Relaxed structures: CdTe/MgSe0.125Te0.875 on CdTe(110)

Each layer is strained to the substrate's lattice, and an alloy is one quasirandom cell.

Bulk MgSe0.125Te0.875, strained in its (110) plane (16 Mg, 2 Se and 14 Te atoms), relaxed in r2SCAN+rVV10:
32
Lattice="9.232 0 0 0 13.056 0 0 0 8.8569" pbc="T T T"
Te 2.288 4.88 1.136
Te 6.946 4.883 1.139
Mg 0.002 6.513 1.11
Mg 4.615 6.466 1.118
Te 2.282 11.486 1.125
Te 6.952 11.466 1.108
Mg 4.614 13.053 1.12
Mg 0.006 0.108 1.229
Se 0.024 1.684 3.343
Te 4.593 1.707 3.334
Mg 7.042 3.14 3.333
Te 4.596 8.146 3.342
Mg 6.925 9.74 3.324
Mg 2.308 9.781 3.331
Mg 2.192 3.246 3.429
Te 0.02 8.153 3.355
Mg -0.001 0.097 5.434
Se 2.284 4.872 5.506
Te 6.939 4.903 5.504
Mg 0.117 6.399 5.535
Mg 4.49 6.364 5.501
Te 2.282 11.487 5.534
Te 6.95 11.478 5.514
Mg 4.616 13.046 5.528
Mg 2.307 3.356 7.641
Te 0.027 1.689 7.745
Te 4.591 1.692 7.741
Mg 6.926 3.251 7.74
Te 0.02 8.15 7.719
Te 4.597 8.125 7.713
Mg 6.928 9.748 7.72
Mg 2.306 9.786 7.759

A superlattice of the two layers (32 Cd, 32 Mg, 4 Se and 60 Te atoms), relaxed in r2SCAN:
128
Lattice="9.232 0 0 0 13.056 0 0 0 36.1778" pbc="T T T"
Cd 0.002 0.001 1.091
Cd 4.614 0.005 1.127
Te 2.309 4.88 1.087
Te 6.922 4.887 1.14
Cd 4.612 6.536 1.134
Te 2.31 11.405 1.123
Te 6.922 11.399 1.086
Cd 0.003 6.527 1.15
Te 9.23 1.615 3.426
Cd 2.307 3.257 3.419
Cd 6.924 9.804 3.436
Te 4.617 1.622 3.451
Cd 6.925 3.26 3.452
Te 4.618 8.161 3.451
Te 9.23 8.161 3.458
Cd 2.308 9.795 3.453
Te 2.307 4.884 5.742
Cd 0 0.001 5.757
Te 6.925 4.89 5.765
Cd 0.001 6.525 5.765
Cd 4.615 6.524 5.762
Te 2.307 11.422 5.766
Te 6.924 11.421 5.759
Cd 4.616 13.055 5.767
Te 0.001 1.627 8.077
Te 4.615 1.63 8.078
Cd 2.307 3.265 8.069
Cd 6.924 3.262 8.078
Te 0.001 8.155 8.078
Te 4.615 8.154 8.078
Cd 2.308 9.791 8.078
Cd 6.924 9.791 8.074
Cd 0 0.003 10.399
Cd 4.616 -0.001 10.39
Te 2.307 4.888 10.39
Te 6.924 4.891 10.39
Cd 0 6.525 10.39
Cd 4.615 6.525 10.394
Te 2.307 11.422 10.391
Te 6.925 11.421 10.389
Te 0.001 1.624 12.724
Te 4.615 1.629 12.702
Cd 2.307 3.265 12.711
Cd 6.924 3.262 12.703
Te 0.001 8.156 12.701
Te 4.615 8.156 12.707
Cd 2.308 9.79 12.702
Cd 6.924 9.79 12.703
Cd 4.616 -0.001 15.013
Te 2.31 4.892 15.031
Te 6.922 4.897 15.01
Cd 0.001 6.531 15.016
Cd 4.615 6.54 15.031
Te 2.309 11.417 15.016
Te 6.923 11.417 15.02
Cd 0 13.052 15.045
Te 4.617 1.614 17.333
Cd 2.304 3.254 17.345
Cd 6.928 3.257 17.314
Te 9.23 8.154 17.336
Cd 2.305 9.803 17.34
Te 9.231 1.607 17.385
Te 4.618 8.149 17.369
Cd 6.927 9.814 17.354
Te 6.943 4.896 19.622
Mg 0.001 6.502 19.573
Mg 4.614 6.463 19.599
Te 2.282 11.51 19.617
Te 6.953 11.507 19.649
Mg 4.612 13.055 19.605
Mg 0.009 0.11 19.745
Te 2.288 4.895 19.668
Se 0.024 1.697 21.836
Te 4.594 1.718 21.806
Mg 7.046 3.141 21.806
Te 0.019 8.149 21.816
Te 4.597 8.146 21.818
Mg 6.925 9.738 21.816
Mg 2.308 9.772 21.791
Mg 2.191 3.242 21.933
Mg 0 0.09 23.902
Se 2.288 4.877 23.994
Te 6.939 4.907 23.974
Mg 0.121 6.394 24.002
Mg 4.489 6.369 23.984
Te 2.283 11.487 23.991
Te 6.948 11.485 23.993
Mg 4.615 13.047 23.992
Mg 2.302 3.345 26.11
Te 0.024 1.69 26.202
Te 4.59 1.695 26.201
Mg 6.926 3.246 26.204
Te 4.599 8.142 26.183
Te 0.016 8.152 26.184
Mg 2.3 9.789 26.216
Mg 6.931 9.764 26.2
Mg 4.609 0.007 28.435
Mg 0.002 6.503 28.426
Mg 4.613 6.474 28.435
Te 2.284 11.49 28.439
Te 6.951 11.482 28.436
Mg 0.012 0.111 28.533
Te 2.291 4.882 28.451
Te 6.941 4.885 28.456
Se 0.023 1.69 30.633
Mg 2.308 9.777 30.64
Mg 6.925 9.751 30.647
Te 4.596 1.71 30.651
Mg 7.046 3.141 30.65
Mg 2.191 3.237 30.734
Te 0.017 8.153 30.668
Te 4.6 8.15 30.659
Mg 0.001 0.095 32.706
Se 2.286 4.871 32.8
Te 6.941 4.9 32.825
Mg 0.121 6.387 32.844
Mg 4.49 6.354 32.811
Te 2.281 11.494 32.837
Te 6.951 11.492 32.829
Mg 4.616 13.047 32.843
Mg 2.306 3.354 34.924
Te 0.026 1.712 34.982
Te 4.59 1.716 35.034
Te 0.019 8.159 35.01
Te 4.597 8.152 34.976
Mg 6.928 9.739 35.011
Mg 2.305 9.775 35.045
Mg 6.926 3.251 35.063
